Relaxed structures: Fm-3m Au(111) on P42/mnm SnO2(110)

12 cells of Au(111) on 4 of SnO2(110), with [3-2-1] along [1-11]; the film is strained by +1.5% and −3.4% in the plane and +1.3% along its normal. The learned potential PET-MAD placed the film on the substrate, for up to three pairs of terminations. DFT then relaxed up to 6 Å on each side of the interface, with the rest of the substrate held and the rest of the film rigid, and the same atoms of each slab alone.

The interface (Au60O96Sn48), relaxed in r2SCAN+rVV10:
204
Lattice="3.2048 6.7203 0 -9.6145 6.7203 0 0 0 44.8" pbc="T T F"
O -0.001 0 6.853
O -6.411 6.721 6.853
O -3.206 6.721 6.853
O -0.001 6.721 6.853
O -1.602 2.111 8.026
O -4.808 4.6 8.024
O -1.603 4.6 8.024
O 1.602 4.6 8.024
Sn -8.012 6.716 8.018
Sn -4.808 6.716 8.018
Sn -1.603 6.716 8.018
Sn 1.602 6.716 8.018
O -8.012 8.831 8.026
O -4.807 8.831 8.026
O -1.602 8.831 8.026
O -4.808 11.32 8.024
Sn -3.206 3.356 8.289
Sn -0.001 3.356 8.289
Sn -6.411 10.076 8.289
Sn -3.206 10.076 8.289
O -6.408 6.716 9.466
O -3.203 6.716 9.466
O 0.001 6.716 9.466
O -6.408 13.437 9.466
O -3.205 3.359 10.282
O -0.001 3.359 10.282
O -6.41 10.08 10.282
O -3.205 10.08 10.282
Sn -6.41 6.718 11.512
Sn -3.205 6.718 11.512
Sn 0 6.718 11.512
Sn 3.205 6.718 11.512
O -1.602 1.313 11.559
Sn -1.603 3.358 11.602
Sn 1.602 3.358 11.602
O -4.807 5.403 11.56
O -1.602 5.403 11.56
O 1.602 5.403 11.56
O -8.012 8.033 11.559
O -4.807 8.033 11.559
O -1.602 8.033 11.559
Sn -4.808 10.078 11.602
Sn -1.603 10.078 11.602
O -4.807 12.123 11.56
O -3.205 3.36 12.858
O 0 3.36 12.858
O -6.41 10.08 12.858
O -3.205 10.08 12.858
O 0 0 13.606
O -6.41 6.72 13.606
O -3.205 6.72 13.606
O 0 6.72 13.606
O -1.602 2.054 14.912
Sn -3.205 3.36 14.912
Sn 0 3.36 14.912
O -4.807 4.666 14.912
O -1.602 4.666 14.912
O 1.602 4.666 14.912
Sn -8.012 6.72 14.912
Sn -4.807 6.72 14.912
Sn -1.602 6.72 14.912
Sn 1.602 6.72 14.912
O -8.012 8.774 14.912
O -4.807 8.774 14.912
O -1.602 8.774 14.912
Sn -6.41 10.08 14.912
Sn -3.205 10.08 14.912
O -4.807 11.386 14.912
O 0 0 16.218
O -6.41 6.72 16.218
O -3.205 6.72 16.218
O 0 6.72 16.218
O -3.205 3.36 16.966
O 0 3.36 16.966
O -6.41 10.08 16.966
O -3.205 10.08 16.966
Sn 0 0 18.273
O -1.602 1.306 18.273
Sn -4.807 3.36 18.273
Sn -1.602 3.36 18.273
Sn 1.602 3.36 18.273
O -4.807 5.414 18.273
O -1.602 5.414 18.273
O 1.602 5.414 18.273
Sn -6.41 6.72 18.273
Sn -3.205 6.72 18.273
Sn 0 6.72 18.273
O -8.012 8.026 18.273
O -4.807 8.026 18.273
O -1.602 8.026 18.273
Sn -4.807 10.08 18.273
O -4.807 12.134 18.273
O -3.205 3.36 19.579
O 0 3.36 19.579
O -6.41 10.08 19.579
O -3.205 10.08 19.579
O 0 0 20.327
O -6.41 6.72 20.327
O -3.205 6.72 20.327
O 0 6.72 20.327
O -1.609 2.048 21.629
Sn -3.212 3.355 21.625
Sn -0.002 3.357 21.619
O -4.811 4.667 21.614
O -1.61 4.664 21.623
O 1.604 4.668 21.627
Sn -8.021 6.719 21.628
Sn -4.809 6.717 21.604
Sn -1.596 6.714 21.627
O -8.009 8.771 21.622
O -4.807 8.767 21.618
O -1.608 8.764 21.623
Sn -6.407 10.08 21.618
Sn -3.205 10.077 21.629
O -4.805 11.387 21.624
Sn 1.6 6.718 21.66
O -6.401 6.702 22.931
O -3.215 6.718 22.932
O -9.603 6.725 22.967
O -0.022 6.71 22.975
O -0.006 3.365 23.647
O -3.238 3.371 23.661
O -6.389 10.062 23.652
O -3.202 10.067 23.671
Sn -0.001 0.032 25.044
O -1.623 1.294 24.967
Sn -1.62 3.349 24.963
O 1.626 5.422 24.983
Sn -6.415 6.697 24.956
Sn -3.221 6.707 24.953
O -7.972 8.013 25.015
Sn -8.002 10.085 24.953
Sn -4.815 10.079 24.995
Sn -1.613 10.052 25.025
O -4.814 5.417 25.079
O -1.64 5.418 25.064
Sn 0.001 6.691 25.054
O -4.822 7.99 25.067
O -1.63 7.982 25.106
O -4.811 12.153 25.057
O 0.009 3.347 26.187
O -3.189 3.322 26.255
O -6.432 10.089 26.253
O -3.238 10.066 26.259
Au -0.03 0.582 27.846
Au 0.45 6.361 27.854
Au -4.505 6.878 28.048
Au -7.146 5.795 28.081
Au -2.152 5.24 28.228
Au -1.911 7.972 28.238
Au -6.972 8.492 28.218
Au -6.684 11.331 28.246
Au -2.491 2.379 28.305
Au 0.202 3.479 28.337
Au -4.821 4.139 28.4
Au -4.241 9.662 28.37
Au 2.13 6.079 30.514
Au -0.789 2.12 30.583
Au -0.496 4.965 30.603
Au -5.632 5.58 30.647
Au -2.951 6.651 30.641
Au -8.049 7.215 30.573
Au -0.235 7.734 30.618
Au -5.338 8.348 30.612
Au -7.735 10.004 30.61
Au -5.059 11.163 30.615
Au -3.149 3.85 30.658
Au -2.616 9.444 30.675
Au 0.851 1.952 32.996
Au -1.552 3.632 32.996
Au 1.118 4.752 32.996
Au -3.956 5.312 32.996
Au -1.285 6.433 32.996
Au -6.36 6.993 32.996
Au 1.385 7.553 32.996
Au -3.689 8.113 32.996
Au -1.018 9.233 32.996
Au -6.093 9.793 32.996
Au -3.422 10.913 32.996
Au -5.825 12.593 32.996
Au -0.134 0.64 35.4
Au -2.537 2.32 35.4
Au 0.134 3.44 35.4
Au -4.941 4 35.4
Au -2.27 5.12 35.4
Au -7.345 5.68 35.4
Au 0.4 6.24 35.4
Au -4.674 6.8 35.4
Au -2.003 7.92 35.4
Au -7.077 8.48 35.4
Au -4.407 9.6 35.4
Au -6.81 11.28 35.4
Au -0.854 2.131 37.867
Au -3.257 3.811 37.867
Au -0.587 4.931 37.867
Au -5.661 5.491 37.867
Au 2.084 6.051 37.867
Au -2.99 6.611 37.867
Au -8.065 7.171 37.867
Au -0.32 7.731 37.867
Au -5.394 8.291 37.867
Au -2.723 9.412 37.867
Au -7.797 9.972 37.867
Au -5.127 11.092 37.867

The strained slab of Fm-3m Au(111) alone (Au60), relaxed in r2SCAN+rVV10:
60
Lattice="3.2048 6.7203 0 -9.6145 6.7203 0 0 0 23.04" pbc="T T F"
Au -0.04 0.701 6.725
Au -2.444 2.381 6.724
Au 0.227 3.501 6.725
Au -4.847 4.061 6.724
Au -2.177 5.181 6.724
Au -7.251 5.741 6.725
Au 0.494 6.301 6.725
Au -4.58 6.861 6.725
Au -1.91 7.981 6.724
Au -6.984 8.541 6.725
Au -4.313 9.661 6.725
Au -6.717 11.342 6.725
Au -0.816 2.155 9.142
Au -3.219 3.835 9.142
Au -0.549 4.955 9.142
Au -5.622 5.516 9.142
Au 2.122 6.075 9.143
Au -2.952 6.636 9.142
Au -8.027 7.195 9.143
Au -0.281 7.755 9.142
Au -5.355 8.315 9.143
Au -2.684 9.436 9.142
Au -7.759 9.995 9.143
Au -5.088 11.115 9.143
Au 0.841 1.95 11.523
Au -1.562 3.63 11.523
Au 1.108 4.75 11.523
Au -3.966 5.31 11.523
Au -1.295 6.43 11.523
Au -6.37 6.99 11.523
Au 1.375 7.55 11.523
Au -3.699 8.11 11.523
Au -1.028 9.23 11.523
Au -6.103 9.79 11.523
Au -3.432 10.911 11.523
Au -5.835 12.591 11.523
Au -0.144 0.638 13.927
Au -2.547 2.318 13.927
Au 0.124 3.438 13.927
Au -4.951 3.998 13.927
Au -2.28 5.118 13.927
Au -7.354 5.678 13.927
Au 0.391 6.238 13.927
Au -4.684 6.798 13.927
Au -2.013 7.918 13.927
Au -7.087 8.478 13.927
Au -4.417 9.598 13.927
Au -6.82 11.278 13.927
Au -0.864 2.129 16.394
Au -3.267 3.809 16.394
Au -0.597 4.929 16.394
Au -5.671 5.489 16.394
Au 2.074 6.049 16.394
Au -3 6.609 16.394
Au -8.075 7.169 16.394
Au -0.33 7.729 16.394
Au -5.404 8.289 16.394
Au -2.733 9.409 16.394
Au -7.807 9.969 16.394
Au -5.137 11.089 16.394
